Relaxed structures from a DFT study of Ta substituting for Rh at the Σ5 (310)[001] symmetric tilt grain boundary in CsCl-type RhAl

They can include metastable forms and reference structures, such as a clean host or a free molecule. Learned potentials proposed many of the starting structures, and made any amorphous part.

A periodic cell (Al78Rh77Ta), relaxed in r2SCAN with the first 24 atoms held:
156
Lattice="8.9356 0 0 0 9.419 0 0 0 25.4271" pbc="T T T"
Rh 0 4.357 0
Rh 2.979 4.357 0
Rh 5.957 4.357 0
Al 1.489 8.92 0
Al 4.468 8.92 0
Al 7.446 8.92 0
Rh 0 1.324 1.293
Rh 2.979 1.324 1.293
Rh 5.957 1.324 1.293
Al 1.489 6.071 1.302
Al 4.468 6.071 1.302
Al 7.446 6.071 1.302
Al 1.489 3.238 1.938
Al 4.468 3.238 1.938
Al 7.446 3.238 1.938
Al 1.489 3.238 23.49
Al 4.468 3.238 23.49
Al 7.446 3.238 23.49
Rh 0 1.324 24.134
Rh 2.979 1.324 24.134
Rh 5.957 1.324 24.134
Al 1.489 6.071 24.125
Al 4.468 6.071 24.125
Al 7.446 6.071 24.125
Rh 0 7.955 2.077
Rh 2.978 7.954 2.074
Rh 5.957 7.954 2.074
Al 1.489 0.432 3.048
Al 4.468 0.431 3.046
Al 7.446 0.431 3.048
Rh -0.001 5.09 3.052
Rh 2.978 5.091 3.054
Rh 5.957 5.091 3.054
Rh 0 2.329 4.014
Rh 2.977 2.331 4.011
Rh 5.957 2.33 4.011
Al 1.488 7.038 3.963
Al 4.467 7.037 3.962
Al 7.446 7.037 3.963
Al 1.488 4.175 4.939
Al 4.467 4.175 4.938
Al 7.446 4.174 4.938
Rh 2.978 8.906 4.943
Rh 5.957 8.906 4.943
Rh 0 8.906 4.952
Al 4.467 1.387 5.848
Al 1.492 1.385 5.857
Al 7.443 1.385 5.857
Rh -0.001 6.078 5.855
Rh 2.976 6.077 5.853
Rh 5.958 6.077 5.853
Rh -0.001 3.261 6.839
Rh 2.978 3.257 6.835
Rh 5.955 3.257 6.835
Al 1.485 7.95 6.826
Al 4.467 7.955 6.818
Al 7.449 7.95 6.826
Rh 0 0.442 7.738
Rh 2.987 0.433 7.733
Rh 5.947 0.433 7.733
Al 4.467 5.158 7.745
Al 1.487 5.159 7.751
Al 7.448 5.159 7.75
Al 1.489 2.295 8.733
Al 4.467 2.283 8.725
Al 7.446 2.295 8.733
Rh 2.986 7.009 8.68
Rh 5.948 7.008 8.679
Rh 8.935 7.013 8.733
Rh -0.001 4.208 9.631
Rh 2.993 4.222 9.626
Rh 5.941 4.221 9.625
Al 1.507 8.939 9.57
Al 7.427 8.94 9.568
Al 4.467 8.898 9.676
Rh 2.985 1.39 10.631
Rh 5.949 1.389 10.63
Rh 0 1.302 10.653
Al 1.561 6.008 10.664
Al 7.371 6.004 10.661
Al 4.467 6.161 10.786
Al 1.494 3.27 11.412
Al 4.467 3.296 11.421
Al 7.439 3.269 11.412
Rh 2.851 8.042 11.393
Rh 6.086 8.041 11.392
Ta 8.931 7.965 11.727
Rh 8.935 5.013 12.621
Al 4.468 0.436 12.701
Rh 2.981 5.052 12.7
Rh 5.954 5.052 12.7
Al 1.578 0.654 12.802
Al 7.359 0.655 12.802
Al 1.497 3.388 14.028
Al 4.47 3.399 14.033
Al 7.441 3.388 14.028
Rh 2.965 8.142 14.026
Rh 5.976 8.143 14.026
Rh 0.003 8.253 14.071
Al 1.473 6.219 14.61
Al 4.469 6.222 14.634
Al 7.466 6.219 14.609
Rh 2.994 1.516 14.829
Rh 5.947 1.516 14.83
Rh 0.002 1.515 14.862
Rh 0.001 4.373 15.771
Rh 2.978 4.371 15.783
Rh 5.961 4.371 15.783
Al 1.545 9.045 15.845
Al 4.47 9.013 15.789
Al 7.394 9.045 15.845
Al 1.496 2.418 16.709
Al 4.469 2.424 16.713
Al 7.442 2.418 16.709
Rh 0.002 7.115 16.738
Rh 2.982 7.107 16.745
Rh 5.957 7.107 16.745
Rh 0.001 0.522 17.69
Rh 2.991 0.531 17.701
Rh 5.947 0.531 17.701
Al 1.486 5.256 17.67
Al 4.469 5.253 17.674
Al 7.451 5.256 17.67
Rh 0.001 3.343 18.588
Rh 2.978 3.345 18.591
Rh 5.96 3.345 18.591
Al 1.49 8.03 18.599
Al 4.469 8.028 18.599
Al 7.448 8.03 18.599
Al 1.488 1.448 19.569
Al 7.449 1.448 19.568
Al 4.469 1.455 19.579
Rh 0.001 6.141 19.582
Rh 2.978 6.144 19.576
Rh 5.959 6.144 19.576
Al 1.489 4.232 20.489
Al 4.468 4.233 20.489
Al 7.448 4.232 20.489
Rh 0.001 8.958 20.48
Rh 2.979 8.959 20.483
Rh 5.957 8.959 20.483
Rh 0 2.372 21.416
Rh 2.977 2.374 21.416
Rh 5.959 2.374 21.416
Al 1.49 7.077 21.466
Al 4.468 7.077 21.464
Al 7.446 7.077 21.466
Al 1.49 0.457 22.374
Al 4.468 0.459 22.375
Al 7.447 0.458 22.373
Rh 0 5.115 22.377
Rh 2.978 5.118 22.374
Rh 5.957 5.118 22.374
Rh -0.001 7.968 23.354
Rh 2.978 7.968 23.356
Rh 5.957 7.968 23.355

A periodic cell (Al78Rh77Ta), relaxed in r2SCAN with the first 24 atoms held:
156
Lattice="8.9356 0 0 0 9.419 0 0 0 25.4271" pbc="T T T"
Rh 0 4.357 0
Rh 2.979 4.357 0
Rh 5.957 4.357 0
Al 1.489 8.92 0
Al 4.468 8.92 0
Al 7.446 8.92 0
Rh 0 1.324 1.293
Rh 2.979 1.324 1.293
Rh 5.957 1.324 1.293
Al 1.489 6.071 1.302
Al 4.468 6.071 1.302
Al 7.446 6.071 1.302
Al 1.489 3.238 1.938
Al 4.468 3.238 1.938
Al 7.446 3.238 1.938
Al 1.489 3.238 23.49
Al 4.468 3.238 23.49
Al 7.446 3.238 23.49
Rh 0 1.324 24.134
Rh 2.979 1.324 24.134
Rh 5.957 1.324 24.134
Al 1.489 6.071 24.125
Al 4.468 6.071 24.125
Al 7.446 6.071 24.125
Rh 0 7.961 2.071
Rh 2.978 7.961 2.07
Rh 5.958 7.961 2.07
Al 1.488 0.447 3.049
Al 4.468 0.446 3.049
Al 7.447 0.447 3.049
Rh 0 5.102 3.051
Rh 2.978 5.102 3.051
Rh 5.957 5.102 3.052
Rh 0 2.351 4.015
Rh 2.978 2.35 4.013
Rh 5.957 2.35 4.013
Al 1.489 7.058 3.959
Al 4.468 7.059 3.957
Al 7.447 7.058 3.959
Al 1.489 4.2 4.939
Al 4.468 4.199 4.94
Al 7.446 4.2 4.939
Rh -0.001 8.936 4.942
Rh 2.977 8.936 4.94
Rh 5.957 8.937 4.94
Rh 0 6.111 5.84
Rh 2.98 6.11 5.843
Rh 5.955 6.11 5.843
Al 1.489 1.416 5.866
Al 4.468 1.415 5.865
Al 7.446 1.416 5.867
Rh -0.001 3.3 6.838
Rh 2.98 3.294 6.838
Rh 5.955 3.294 6.838
Al 1.492 8.004 6.814
Al 4.468 8.008 6.804
Al 7.443 8.004 6.814
Rh -0.001 0.481 7.746
Rh 2.978 0.476 7.749
Rh 5.956 0.476 7.749
Al 1.492 5.205 7.738
Al 4.467 5.202 7.744
Al 7.442 5.205 7.738
Rh -0.001 7.079 8.643
Al 4.467 2.332 8.741
Al 1.486 2.351 8.74
Al 7.449 2.351 8.74
Rh 2.991 7.072 8.658
Rh 5.943 7.071 8.658
Rh -0.001 4.308 9.614
Rh 2.993 4.286 9.62
Rh 5.942 4.286 9.621
Al 1.484 8.978 9.658
Al 4.467 8.973 9.665
Al 7.45 8.978 9.659
Rh 8.934 1.449 10.635
Rh 2.972 1.452 10.645
Rh 5.961 1.452 10.645
Al 1.569 6.174 10.584
Al 7.365 6.174 10.585
Al 4.467 6.157 10.785
Al 1.46 3.373 11.416
Al 4.466 3.356 11.417
Al 7.473 3.373 11.416
Rh 0 7.983 11.394
Rh 2.975 8.078 11.421
Rh 5.959 8.077 11.421
Al 1.434 0.458 12.714
Al 4.468 0.492 12.715
Al 7.503 0.457 12.715
Rh 2.969 5.076 12.717
Rh 5.968 5.074 12.717
Ta 0.002 5.522 12.715
Al 1.462 3.375 14.015
Al 4.469 3.357 14.014
Al 7.477 3.374 14.015
Rh 0.001 7.984 14.034
Rh 2.977 8.077 14.005
Rh 5.962 8.077 14.006
Al 4.47 6.159 14.646
Rh 0.002 1.449 14.795
Rh 2.975 1.452 14.784
Rh 5.964 1.452 14.784
Al 1.57 6.175 14.846
Al 7.368 6.175 14.845
Rh 0.001 4.309 15.815
Rh 2.994 4.286 15.808
Rh 5.944 4.286 15.808
Al 1.486 8.978 15.77
Al 4.469 8.972 15.762
Al 7.452 8.978 15.77
Al 4.469 2.333 16.688
Al 1.487 2.353 16.689
Al 7.451 2.352 16.689
Rh 0.001 7.081 16.786
Rh 2.994 7.073 16.77
Rh 5.945 7.072 16.77
Rh 0.001 0.482 17.683
Rh 2.98 0.477 17.679
Rh 5.957 0.476 17.679
Al 1.494 5.205 17.691
Al 4.469 5.203 17.684
Al 7.444 5.205 17.69
Rh 0.001 3.3 18.591
Rh 2.981 3.295 18.59
Rh 5.957 3.295 18.59
Al 1.493 8.004 18.614
Al 4.469 8.008 18.623
Al 7.444 8.004 18.614
Al 1.49 1.417 19.562
Al 4.468 1.416 19.563
Al 7.447 1.417 19.562
Rh 0 6.112 19.588
Rh 2.98 6.111 19.586
Rh 5.956 6.111 19.586
Al 1.49 4.2 20.489
Al 4.468 4.199 20.488
Al 7.447 4.199 20.489
Rh 0 8.936 20.486
Rh 2.978 8.936 20.488
Rh 5.958 8.936 20.488
Rh 0 2.351 21.413
Rh 2.979 2.35 21.415
Rh 5.957 2.35 21.414
Al 1.489 7.058 21.469
Al 4.468 7.059 21.471
Al 7.447 7.058 21.469
Al 1.489 0.448 22.378
Al 4.468 0.447 22.378
Al 7.447 0.448 22.378
Rh 0 5.102 22.378
Rh 2.978 5.103 22.377
Rh 5.957 5.103 22.377
Rh 2.977 7.961 23.357
Rh 5.957 7.962 23.357
Rh 8.935 7.962 23.356

A periodic cell (Al78Rh77Ta), relaxed in r2SCAN with the first 24 atoms held:
156
Lattice="8.9356 0 0 0 9.419 0 0 0 25.4271" pbc="T T T"
Rh 0 4.357 0
Rh 2.979 4.357 0
Rh 5.957 4.357 0
Al 1.489 8.92 0
Al 4.468 8.92 0
Al 7.446 8.92 0
Rh 0 1.324 1.293
Rh 2.979 1.324 1.293
Rh 5.957 1.324 1.293
Al 1.489 6.071 1.302
Al 4.468 6.071 1.302
Al 7.446 6.071 1.302
Al 1.489 3.238 1.938
Al 4.468 3.238 1.938
Al 7.446 3.238 1.938
Al 1.489 3.238 23.49
Al 4.468 3.238 23.49
Al 7.446 3.238 23.49
Rh 0 1.324 24.134
Rh 2.979 1.324 24.134
Rh 5.957 1.324 24.134
Al 1.489 6.071 24.125
Al 4.468 6.071 24.125
Al 7.446 6.071 24.125
Rh 0 7.967 2.08
Rh 2.977 7.966 2.073
Rh 5.958 7.966 2.073
Al 1.488 0.454 3.055
Al 4.468 0.454 3.053
Al 7.447 0.454 3.055
Rh -0.001 5.113 3.06
Rh 2.977 5.113 3.055
Rh 5.957 5.113 3.055
Rh 0 2.364 4.018
Rh 2.975 2.365 4.011
Rh 5.96 2.365 4.011
Al 1.488 7.071 3.966
Al 4.467 7.071 3.963
Al 7.447 7.071 3.966
Al 1.487 4.221 4.946
Al 4.467 4.219 4.939
Al 7.447 4.221 4.946
Rh 2.976 8.951 4.946
Rh 5.958 8.951 4.946
Rh -0.001 8.954 4.965
Al 4.467 1.445 5.849
Rh 2.974 6.133 5.849
Rh 5.96 6.133 5.849
Al 1.485 1.437 5.871
Al 7.449 1.437 5.871
Rh -0.001 6.138 5.868
Rh 2.974 3.323 6.836
Rh 5.96 3.323 6.836
Rh 8.935 3.329 6.848
Al 1.487 8.021 6.836
Al 4.467 8.018 6.823
Al 7.447 8.021 6.837
Rh 2.993 0.512 7.728
Rh 5.94 0.513 7.728
Al 4.467 5.228 7.723
Rh 8.935 0.519 7.782
Al 1.478 5.235 7.766
Al 7.456 5.235 7.766
Al 1.493 2.397 8.743
Al 4.467 2.384 8.741
Al 7.441 2.396 8.745
Rh 2.99 7.081 8.677
Rh 5.944 7.081 8.677
Rh 8.934 7.091 8.729
Rh 2.999 4.361 9.616
Rh 5.935 4.36 9.617
Al 1.576 8.965 9.563
Al 7.356 8.966 9.564
Rh -0.001 4.334 9.684
Al 4.466 9.026 9.655
Rh 2.971 1.509 10.622
Rh 5.958 1.508 10.623
Al 1.483 6.221 10.802
Al 4.466 6.208 10.805
Al 7.45 6.22 10.802
Ta 0.001 1.365 10.893
Al 4.467 3.392 11.407
Al 1.607 3.485 11.419
Al 7.327 3.481 11.419
Rh 2.976 8.129 11.409
Rh 5.956 8.127 11.409
Rh 8.933 8.306 11.403
Al 4.469 0.505 12.721
Rh 0.001 5.042 12.748
Rh 2.991 5.1 12.773
Rh 5.946 5.099 12.774
Al 1.661 0.446 12.903
Al 7.276 0.447 12.902
Al 1.504 3.277 13.991
Al 4.47 3.308 14.017
Al 7.435 3.277 13.991
Rh 0.002 8.007 13.987
Rh 3.012 8.026 14.04
Rh 5.93 8.026 14.042
Al 1.493 6.127 14.682
Al 4.47 6.114 14.729
Al 7.446 6.127 14.682
Rh 0.002 1.393 14.763
Rh 3.003 1.414 14.857
Rh 5.937 1.414 14.858
Rh 0.002 4.253 15.763
Rh 2.975 4.259 15.792
Rh 5.963 4.259 15.792
Al 1.494 8.913 15.768
Al 4.47 8.922 15.813
Al 7.446 8.914 15.768
Al 1.483 2.32 16.692
Al 4.469 2.336 16.733
Al 7.455 2.32 16.693
Rh 0.002 7.026 16.737
Rh 2.979 7.021 16.76
Rh 5.96 7.021 16.761
Rh 0.001 0.449 17.654
Rh 2.975 0.446 17.689
Rh 5.963 0.446 17.69
Al 1.486 5.173 17.669
Al 4.469 5.173 17.678
Al 7.452 5.173 17.669
Rh 0.001 3.274 18.58
Rh 2.975 3.275 18.591
Rh 5.964 3.275 18.591
Al 1.489 7.97 18.599
Al 4.469 7.969 18.608
Al 7.448 7.97 18.599
Al 1.488 1.393 19.56
Al 4.468 1.394 19.566
Al 7.449 1.393 19.56
Rh 0.001 6.09 19.571
Rh 2.977 6.088 19.58
Rh 5.96 6.087 19.579
Al 1.489 4.186 20.488
Al 4.468 4.184 20.488
Al 7.448 4.186 20.488
Rh 0.001 8.918 20.471
Rh 2.978 8.916 20.483
Rh 5.958 8.916 20.483
Rh 0 2.337 21.409
Rh 2.977 2.338 21.412
Rh 5.958 2.337 21.412
Al 1.49 7.045 21.463
Al 4.468 7.043 21.463
Al 7.447 7.045 21.463
Al 1.489 0.438 22.376
Al 4.468 0.439 22.377
Al 7.447 0.438 22.376
Rh 0 5.096 22.372
Rh 2.978 5.095 22.375
Rh 5.957 5.095 22.375
Rh 0 7.957 23.35
Rh 2.978 7.957 23.352
Rh 5.958 7.957 23.353

A periodic cell (Al78Rh77Ta), relaxed in r2SCAN with the first 24 atoms held:
156
Lattice="8.9356 0 0 0 9.419 0 0 0 25.4271" pbc="T T T"
Rh 0 4.357 0
Rh 2.979 4.357 0
Rh 5.957 4.357 0
Al 1.489 8.92 0
Al 4.468 8.92 0
Al 7.446 8.92 0
Rh 0 1.324 1.293
Rh 2.979 1.324 1.293
Rh 5.957 1.324 1.293
Al 1.489 6.071 1.302
Al 4.468 6.071 1.302
Al 7.446 6.071 1.302
Al 1.489 3.238 1.938
Al 4.468 3.238 1.938
Al 7.446 3.238 1.938
Al 1.489 3.238 23.49
Al 4.468 3.238 23.49
Al 7.446 3.238 23.49
Rh 0 1.324 24.134
Rh 2.979 1.324 24.134
Rh 5.957 1.324 24.134
Al 1.489 6.071 24.125
Al 4.468 6.071 24.125
Al 7.446 6.071 24.125
Rh 0 7.965 2.074
Rh 2.975 7.967 2.069
Rh 5.96 7.966 2.069
Rh 2.977 5.111 3.05
Rh 5.957 5.111 3.05
Al 1.488 0.451 3.056
Al 4.468 0.452 3.055
Al 7.447 0.451 3.056
Rh -0.001 5.112 3.056
Al 4.467 7.084 3.942
Rh 2.978 2.359 4.009
Rh 5.956 2.359 4.009
Rh 8.935 2.36 4.009
Al 1.484 7.073 3.964
Al 7.45 7.073 3.964
Al 1.486 4.21 4.937
Al 4.467 4.213 4.93
Al 7.448 4.21 4.937
Rh 2.976 8.947 4.952
Rh 5.958 8.947 4.952
Rh 8.935 8.949 4.958
Rh 2.997 6.142 5.827
Rh 5.937 6.142 5.827
Al 1.482 1.438 5.866
Al 4.467 1.416 5.859
Al 7.451 1.438 5.866
Rh -0.001 6.139 5.855
Rh 2.999 3.304 6.821
Rh 5.935 3.304 6.821
Rh 8.935 3.327 6.844
Al 1.479 8.019 6.857
Al 4.466 8.015 6.854
Al 7.454 8.019 6.857
Al 1.601 5.224 7.644
Al 7.332 5.224 7.643
Rh 2.973 0.504 7.752
Rh 5.96 0.504 7.752
Rh 8.934 0.512 7.753
Al 4.466 5.228 7.778
Al 1.504 2.388 8.734
Al 7.429 2.387 8.734
Rh 8.933 6.997 8.739
Rh 2.975 7.09 8.711
Rh 5.957 7.09 8.71
Al 4.466 2.404 8.751
Ta 8.934 4.588 9.626
Al 4.466 9.023 9.623
Rh 2.977 4.339 9.653
Rh 5.957 4.339 9.651
Al 1.48 9.008 9.651
Al 7.452 9.009 9.651
Rh 2.982 1.507 10.639
Rh 5.949 1.506 10.64
Rh 8.933 1.515 10.626
Al 4.466 6.196 10.821
Al 1.619 6.238 11.043
Al 7.314 6.237 11.042
Al 4.467 3.405 11.422
Rh 8.933 8.132 11.408
Rh 3.01 8.192 11.422
Rh 5.921 8.19 11.422
Al 1.524 3.383 11.46
Al 7.407 3.383 11.46
Al 1.483 0.501 12.718
Al 7.452 0.501 12.718
Al 4.468 0.535 12.751
Rh 0 5.043 12.811
Rh 3.004 5.056 12.853
Rh 5.931 5.057 12.854
Rh 0.003 8.047 14.012
Rh 2.98 8.058 14.018
Rh 5.961 8.058 14.018
Al 1.494 3.314 14.054
Al 4.47 3.3 14.052
Al 7.445 3.314 14.054
Al 1.496 6.155 14.713
Al 4.469 6.164 14.73
Al 7.443 6.155 14.713
Rh 0.002 1.417 14.801
Rh 2.982 1.417 14.821
Rh 5.958 1.417 14.822
Rh 0.001 4.283 15.806
Rh 2.982 4.273 15.818
Rh 5.956 4.273 15.818
Al 1.49 8.937 15.777
Al 4.47 8.934 15.782
Al 7.45 8.938 15.778
Al 1.488 2.329 16.706
Al 4.469 2.327 16.712
Al 7.45 2.329 16.706
Rh 0.002 7.046 16.759
Rh 2.979 7.041 16.764
Rh 5.961 7.041 16.764
Rh 0.002 0.458 17.681
Rh 2.979 0.456 17.686
Rh 5.959 0.456 17.686
Al 1.49 5.189 17.688
Al 4.469 5.189 17.691
Al 7.448 5.189 17.688
Rh 0.001 3.284 18.59
Rh 2.98 3.282 18.595
Rh 5.959 3.282 18.595
Al 1.49 7.983 18.609
Al 4.469 7.982 18.61
Al 7.449 7.983 18.609
Al 1.49 1.401 19.565
Al 4.469 1.401 19.566
Al 7.447 1.401 19.565
Rh 0.001 6.098 19.584
Rh 2.979 6.098 19.587
Rh 5.958 6.098 19.587
Al 1.49 4.19 20.491
Al 4.468 4.189 20.492
Al 7.447 4.19 20.491
Rh 0.001 8.924 20.485
Rh 2.979 8.923 20.486
Rh 5.958 8.923 20.486
Rh 0 2.343 21.413
Rh 2.978 2.342 21.415
Rh 5.958 2.342 21.414
Al 1.49 7.051 21.469
Al 4.468 7.051 21.469
Al 7.447 7.051 21.469
Al 1.49 0.442 22.379
Al 4.468 0.442 22.378
Al 7.446 0.442 22.378
Rh 0 5.099 22.377
Rh 2.978 5.098 22.378
Rh 5.957 5.098 22.377
Rh -0.001 7.959 23.356
Rh 2.978 7.959 23.356
Rh 5.956 7.959 23.356

A slab (Al78Rh77Ta), relaxed in r2SCAN with the first 24 atoms held:
156
Lattice="8.9356 0 0 0 9.419 0 0 0 38.47" pbc="T T F"
Al 1.491 3.22 15.878
Al 4.47 3.22 15.878
Al 7.448 3.22 15.878
Rh 0.002 1.298 16.538
Rh 2.98 1.298 16.538
Rh 5.959 1.298 16.538
Al 1.491 6.065 16.52
Al 4.47 6.065 16.52
Al 7.448 6.065 16.52
Rh 0.002 4.334 17.822
Rh 2.98 4.334 17.822
Rh 5.959 4.334 17.822
Al 1.491 8.882 17.813
Al 4.47 8.882 17.813
Al 7.448 8.882 17.813
Rh 0.002 1.294 19.109
Rh 2.98 1.294 19.109
Rh 5.959 1.294 19.109
Al 1.491 6.041 19.126
Al 4.47 6.041 19.126
Al 7.448 6.041 19.126
Al 1.491 3.213 19.758
Al 4.47 3.213 19.758
Al 7.448 3.213 19.758
Al 1.485 3.255 6.51
Al 4.469 3.313 6.503
Al 7.454 3.255 6.511
Rh 0.002 1.439 7.307
Rh 3.009 1.467 7.314
Rh 5.929 1.466 7.314
Al 1.57 9.012 8.034
Al 7.369 9.013 8.038
Al 4.468 8.906 8.106
Rh 2.963 4.296 8.206
Rh 5.976 4.295 8.205
Rh 0.002 4.357 8.229
Ta 0.004 6.859 8.696
Al 1.507 2.378 9.114
Al 4.469 2.412 9.114
Al 7.432 2.378 9.114
Rh 2.874 7.128 9.129
Rh 6.062 7.129 9.128
Al 4.47 5.282 9.96
Rh 0.001 0.461 10.057
Rh 2.985 0.491 10.072
Rh 5.953 0.491 10.072
Al 1.562 5.143 10.11
Al 7.377 5.145 10.109
Al 1.47 7.997 10.939
Al 4.469 7.987 10.917
Al 7.469 7.996 10.937
Rh 0.002 3.288 10.999
Rh 2.999 3.292 11.023
Rh 5.94 3.292 11.023
Al 1.488 1.402 11.935
Al 7.451 1.402 11.935
Rh 0.002 6.116 11.93
Al 4.469 1.39 11.952
Rh 2.997 6.109 11.979
Rh 5.943 6.108 11.979
Al 1.492 4.2 12.88
Al 4.47 4.204 12.886
Al 7.447 4.2 12.879
Rh 0.002 8.922 12.86
Rh 2.978 8.919 12.855
Rh 5.96 8.919 12.855
Rh 0.001 2.342 13.813
Rh 2.98 2.339 13.82
Rh 5.958 2.338 13.82
Al 1.49 7.048 13.834
Al 7.449 7.049 13.834
Al 4.47 7.057 13.848
Al 1.492 0.436 14.753
Al 4.469 0.434 14.754
Al 7.447 0.436 14.753
Rh 0.002 5.101 14.761
Rh 2.978 5.093 14.778
Rh 5.96 5.093 14.778
Rh 0.002 7.951 15.734
Rh 2.978 7.95 15.738
Rh 5.961 7.951 15.738
Rh 0.001 7.934 19.903
Rh 2.98 7.934 19.903
Rh 5.958 7.934 19.903
Al 1.491 0.42 20.873
Al 4.469 0.421 20.873
Al 7.448 0.421 20.873
Rh 0.002 5.078 20.887
Rh 2.98 5.078 20.887
Rh 5.959 5.078 20.887
Rh 0.002 2.322 21.838
Rh 2.981 2.321 21.838
Rh 5.959 2.321 21.838
Al 1.492 7.027 21.795
Al 4.47 7.027 21.795
Al 7.448 7.027 21.795
Al 1.492 4.173 22.772
Al 4.47 4.173 22.772
Al 7.449 4.173 22.772
Rh 0.003 8.908 22.781
Rh 2.981 8.908 22.781
Rh 5.96 8.908 22.781
Al 1.492 1.389 23.69
Al 4.47 1.389 23.69
Al 7.449 1.389 23.69
Rh 0.003 6.083 23.698
Rh 2.981 6.083 23.698
Rh 5.96 6.083 23.698
Al 1.492 7.975 24.649
Al 4.471 7.975 24.649
Al 7.449 7.975 24.649
Rh 0.003 3.259 24.662
Rh 2.982 3.259 24.662
Rh 5.96 3.259 24.662
Rh 0.003 0.457 25.595
Rh 2.982 0.457 25.595
Rh 5.96 0.457 25.595
Al 1.492 5.15 25.598
Al 4.471 5.15 25.598
Al 7.449 5.15 25.598
Rh 0.003 7.046 26.519
Rh 2.981 7.046 26.519
Rh 5.96 7.046 26.519
Al 1.492 2.327 26.576
Al 4.471 2.327 26.576
Al 7.45 2.327 26.576
Rh 0.003 4.201 27.451
Rh 2.982 4.201 27.451
Rh 5.96 4.201 27.451
Al 1.492 8.966 27.481
Al 4.471 8.966 27.481
Al 7.45 8.966 27.481
Al 1.492 6.101 28.411
Al 4.471 6.101 28.411
Al 7.449 6.101 28.411
Rh 0.004 1.446 28.512
Rh 2.982 1.446 28.512
Rh 5.961 1.445 28.512
Rh 0.003 8.016 29.274
Rh 2.982 8.016 29.274
Rh 5.96 8.016 29.274
Al 1.493 3.325 29.483
Al 4.471 3.325 29.483
Al 7.45 3.325 29.483
Rh 0.003 5.218 30.193
Rh 2.981 5.218 30.193
Rh 5.96 5.218 30.193
Al 1.493 0.409 30.344
Al 4.471 0.409 30.344
Al 7.45 0.409 30.344
Al 1.492 6.958 31.217
Al 4.471 6.958 31.217
Al 7.45 6.958 31.217
Rh 0.004 8.764 31.982
Rh 2.982 8.764 31.982
Rh 5.961 8.764 31.982
